Relaxed structures from a DFT study of these cases:
- I in place of one Si atom in the top plane of the Co/Si-terminated CoSi2(110) surface
- I in place of one Si atom 1.9 Å below the Co/Si-terminated CoSi2(110) surface
- I in place of one Si atom 3.8 Å below the Co/Si-terminated CoSi2(110) surface

They can include metastable forms, forms that only their symmetry keeps from distorting, and reference structures, such as a clean host or a free molecule. Many lattices were held, and may come from another functional. Learned potentials proposed many of the starting structures, and made any amorphous part.

A slab (24 Co, 1 I and 47 Si atoms), relaxed in rev-vdW-DF2 with the first 24 atoms held:
72
Lattice="9.2596 0 0 -3.0865 8.73 0 0 0 23" pbc="T T F"
Si 0.772 1.091 5.5
Co 3.086 1.091 5.5
Si 5.401 1.091 5.5
Co 0 3.274 5.5
Si 2.315 3.274 5.5
Si 6.945 3.274 5.5
Si -0.772 5.456 5.5
Si 3.858 5.456 5.5
Co 6.173 5.456 5.5
Si 0.772 7.639 5.5
Co 3.086 7.639 5.5
Si 5.402 7.639 5.5
Co 0 0 7.39
Si 2.315 0 7.39
Si 6.945 0 7.39
Si -0.772 2.183 7.39
Si 3.858 2.183 7.39
Co 6.173 2.183 7.39
Si 0.772 4.365 7.39
Co 3.087 4.365 7.39
Si 5.401 4.365 7.39
Si -2.315 6.548 7.39
Co 0 6.548 7.39
Si 2.315 6.548 7.39
Si 0.771 1.092 9.287
Co 3.095 1.089 9.281
Si 5.413 1.101 9.297
Co 0 3.274 9.323
Si 2.312 3.264 9.274
Si 6.946 3.274 9.287
Si -0.78 5.451 9.274
Si 3.853 5.454 9.279
Co 6.168 5.464 9.281
Si 0.77 7.633 9.279
Co 3.09 7.644 9.274
Si 5.407 7.653 9.297
Si 5.39 4.354 11.149
Si 2.292 6.515 11.122
Si -0.779 8.716 11.148
Co 0.001 0.03 11.2
Si 6.954 0.013 11.157
Si -0.752 2.211 11.248
Si 3.868 2.16 11.185
Co 6.201 2.194 11.2
Co 3.083 4.341 11.153
Si 0.769 4.361 11.213
Co -0.022 6.536 11.154
Si 6.919 6.549 11.186
Co 3.084 1.017 13.035
Si 2.338 3.218 13.036
Co 6.103 5.43 13.036
Si -0.831 5.459 13.036
Co 3.061 7.603 12.959
Si 0.772 1.061 13.135
Si 5.405 1.053 13.079
Si 6.916 3.264 13.135
Si 3.788 5.414 13.099
Si 0.754 7.559 13.099
Si 5.364 7.63 13.079
Co 0.018 3.3 13.152
Si 8.355 1.995 14.857
Si 3.814 2.11 14.924
Co 2.983 4.3 14.943
Si 5.288 4.307 14.903
Co -0.026 6.43 14.944
Si 6.892 6.484 14.923
Si 2.348 6.595 14.939
Si -0.788 8.607 14.905
Co 6.101 2.124 14.956
Si 3.775 8.612 14.976
Co 6.142 8.643 14.956
I 0.616 4.144 16.087

A slab (24 Co, 1 I and 47 Si atoms), relaxed in rev-vdW-DF2 with the first 24 atoms held:
72
Lattice="9.2596 0 0 -3.0865 8.73 0 0 0 23" pbc="T T F"
Si 0.772 1.091 5.5
Co 3.086 1.091 5.5
Si 5.401 1.091 5.5
Co 0 3.274 5.5
Si 2.315 3.274 5.5
Si 6.945 3.274 5.5
Si -0.772 5.456 5.5
Si 3.858 5.456 5.5
Co 6.173 5.456 5.5
Si 0.772 7.639 5.5
Co 3.086 7.639 5.5
Si 5.402 7.639 5.5
Co 0 0 7.39
Si 2.315 0 7.39
Si 6.945 0 7.39
Si -0.772 2.183 7.39
Si 3.858 2.183 7.39
Co 6.173 2.183 7.39
Si 0.772 4.365 7.39
Co 3.087 4.365 7.39
Si 5.401 4.365 7.39
Si -2.315 6.548 7.39
Co 0 6.548 7.39
Si 2.315 6.548 7.39
Si 0.776 1.094 9.277
Co 3.094 1.087 9.276
Si 5.406 1.096 9.289
Co 0 3.269 9.294
Si 2.316 3.267 9.28
Si 6.95 3.276 9.287
Si -0.776 5.449 9.279
Si 3.856 5.455 9.284
Co 6.17 5.458 9.3
Si 0.769 7.633 9.281
Co 3.084 7.641 9.278
Si 5.396 7.638 9.282
Si 2.302 6.534 11.149
Si -0.787 8.703 11.142
Si 6.944 0.012 11.166
Co 9.254 0.007 11.16
Si -0.756 2.203 11.217
Si 3.863 2.184 11.174
Co 6.185 2.199 11.187
Si 0.778 4.362 11.183
Co 3.092 4.357 11.166
Si 5.406 4.374 11.196
Co -0.013 6.529 11.164
Si 6.938 6.534 11.211
Co 3.085 1.036 12.996
Co 3.066 7.613 13.021
Si 0.779 1.081 13.081
Si 5.393 1.074 13.079
Si 2.311 3.238 13.082
Co 0.023 3.304 13.096
Si 6.944 3.264 13.113
Si 3.828 5.43 13.074
Si -0.756 5.455 13.11
Co 6.154 5.457 13.127
Si 0.748 7.585 13.097
Si 5.368 7.66 13.05
Si 8.427 2.119 14.832
Si 3.817 2.095 14.93
Co 6.128 2.134 14.949
Co 3.059 4.326 14.916
Si 5.286 4.259 14.861
Si 2.305 6.49 14.879
Si -2.322 6.608 14.915
Si -0.764 8.677 14.919
Si 3.856 8.697 14.917
Co 6.162 8.713 14.918
Co 0.026 6.509 14.984
I -1.192 5.487 17.046

A slab (24 Co, 1 I and 47 Si atoms), relaxed in rev-vdW-DF2 with the first 24 atoms held:
72
Lattice="9.2596 0 0 -3.0865 8.73 0 0 0 23" pbc="T T F"
Si 0.772 1.091 5.5
Co 3.086 1.091 5.5
Si 5.401 1.091 5.5
Co 0 3.274 5.5
Si 2.315 3.274 5.5
Si 6.945 3.274 5.5
Si -0.772 5.456 5.5
Si 3.858 5.456 5.5
Co 6.173 5.456 5.5
Si 0.772 7.639 5.5
Co 3.086 7.639 5.5
Si 5.402 7.639 5.5
Co 0 0 7.39
Si 2.315 0 7.39
Si 6.945 0 7.39
Si -0.772 2.183 7.39
Si 3.858 2.183 7.39
Co 6.173 2.183 7.39
Si 0.772 4.365 7.39
Co 3.087 4.365 7.39
Si 5.401 4.365 7.39
Si -2.315 6.548 7.39
Co 0 6.548 7.39
Si 2.315 6.548 7.39
Si 0.761 1.077 9.324
Co 3.089 1.088 9.261
Si 5.401 1.085 9.285
Co -0.004 3.276 9.261
Si 2.308 3.265 9.281
Si 6.925 3.269 9.291
Si -0.778 5.454 9.286
Si 3.856 5.454 9.29
Co 6.172 5.463 9.283
Si 0.774 7.619 9.291
Co 3.093 7.64 9.283
Si 5.41 7.651 9.32
Si 8.435 2.236 11.119
Si -0.704 8.698 11.119
Si 3.83 2.155 11.191
Co 6.145 2.157 11.192
Si 0.755 4.33 11.191
Co 3.074 4.347 11.164
Si 5.385 4.344 11.156
Co -0.015 6.513 11.193
Si 2.3 6.526 11.156
Si 6.92 6.516 11.205
Si 3.837 8.696 11.205
Co 6.159 8.71 11.245
Co 6.149 5.367 13.036
Co 3.011 7.587 13.037
Co 3.123 1.07 13.076
Si 5.416 1.066 13.128
Si 6.916 3.204 13.141
Co -0.032 3.302 13.076
Si 2.374 3.358 13.121
Si 3.82 5.401 13.11
Si -0.8 5.463 13.128
Si 0.716 7.589 13.142
Si 5.267 7.448 13.189
I 0.706 1 13.396
Co 6.199 2.111 15.027
Si 3.87 2.165 15.023
Si 5.415 4.327 15.014
Si 0.753 4.37 15.022
Co 3.082 4.358 15.003
Si 6.845 6.367 15.041
Co -0.075 6.548 15.027
Si 2.277 6.548 15.014
Si 3.725 8.577 15.042
Co 5.983 8.456 15.196
Si 2.749 0.029 15.325
Si -0.89 2.606 15.325

A slab (24 Co, 1 I and 47 Si atoms), relaxed in rev-vdW-DF2 with the first 24 atoms held:
72
Lattice="9.2596 0 0 -3.0865 8.73 0 0 0 23" pbc="T T F"
Si 0.772 1.091 5.5
Co 3.086 1.091 5.5
Si 5.401 1.091 5.5
Co 0 3.274 5.5
Si 2.315 3.274 5.5
Si 6.945 3.274 5.5
Si -0.772 5.456 5.5
Si 3.858 5.456 5.5
Co 6.173 5.456 5.5
Si 0.772 7.639 5.5
Co 3.086 7.639 5.5
Si 5.402 7.639 5.5
Co 0 0 7.39
Si 2.315 0 7.39
Si 6.945 0 7.39
Si -0.772 2.183 7.39
Si 3.858 2.183 7.39
Co 6.173 2.183 7.39
Si 0.772 4.365 7.39
Co 3.087 4.365 7.39
Si 5.401 4.365 7.39
Si -2.315 6.548 7.39
Co 0 6.548 7.39
Si 2.315 6.548 7.39
Si -0.683 5.399 9.208
Si 5.318 7.703 9.208
Si 0.765 1.063 9.32
Co 3.092 1.099 9.28
Si 5.404 1.093 9.305
Co -0.003 3.24 9.298
Si 6.929 3.232 9.324
Si 2.315 3.276 9.304
Si 3.824 5.427 9.324
Co 6.142 5.413 9.256
Si 0.747 7.623 9.32
Co 3.056 7.625 9.298
Si 2.399 0.119 11.21
Co 6.169 2.136 11.234
Si 3.837 2.153 11.228
Si 8.481 2.186 11.222
Si 5.294 4.213 11.249
Si 0.74 4.329 11.223
Co 3.043 4.345 11.234
Si 2.321 6.542 11.221
Si 3.835 8.689 11.223
Co 9.238 0.046 11.253
Co 0.052 6.542 11.253
I 6.91 6.497 11.26
Co 3.081 1.085 13.123
Co -0.019 3.244 13.093
Co 3.064 7.611 13.092
Si 0.748 1.059 13.227
Si 5.41 1.07 13.194
Si 6.925 3.201 13.203
Si 2.292 3.276 13.194
Si 3.797 5.413 13.202
Co 6.108 5.363 13.196
Si 0.748 7.607 13.227
Si -0.682 5.39 13.363
Si 5.31 7.7 13.36
Si 3.84 2.157 15.027
Si 2.325 0.016 15.053
Co 9.251 0.009 15.131
Co 6.163 2.143 15.076
Si -0.75 2.223 15.077
Si 0.733 4.252 15.126
Co 3.053 4.343 15.076
Si 5.375 4.327 15.07
Co 0.012 6.545 15.132
Si 6.923 6.517 15.065
Si 2.343 6.579 15.071
Si 3.766 8.659 15.121
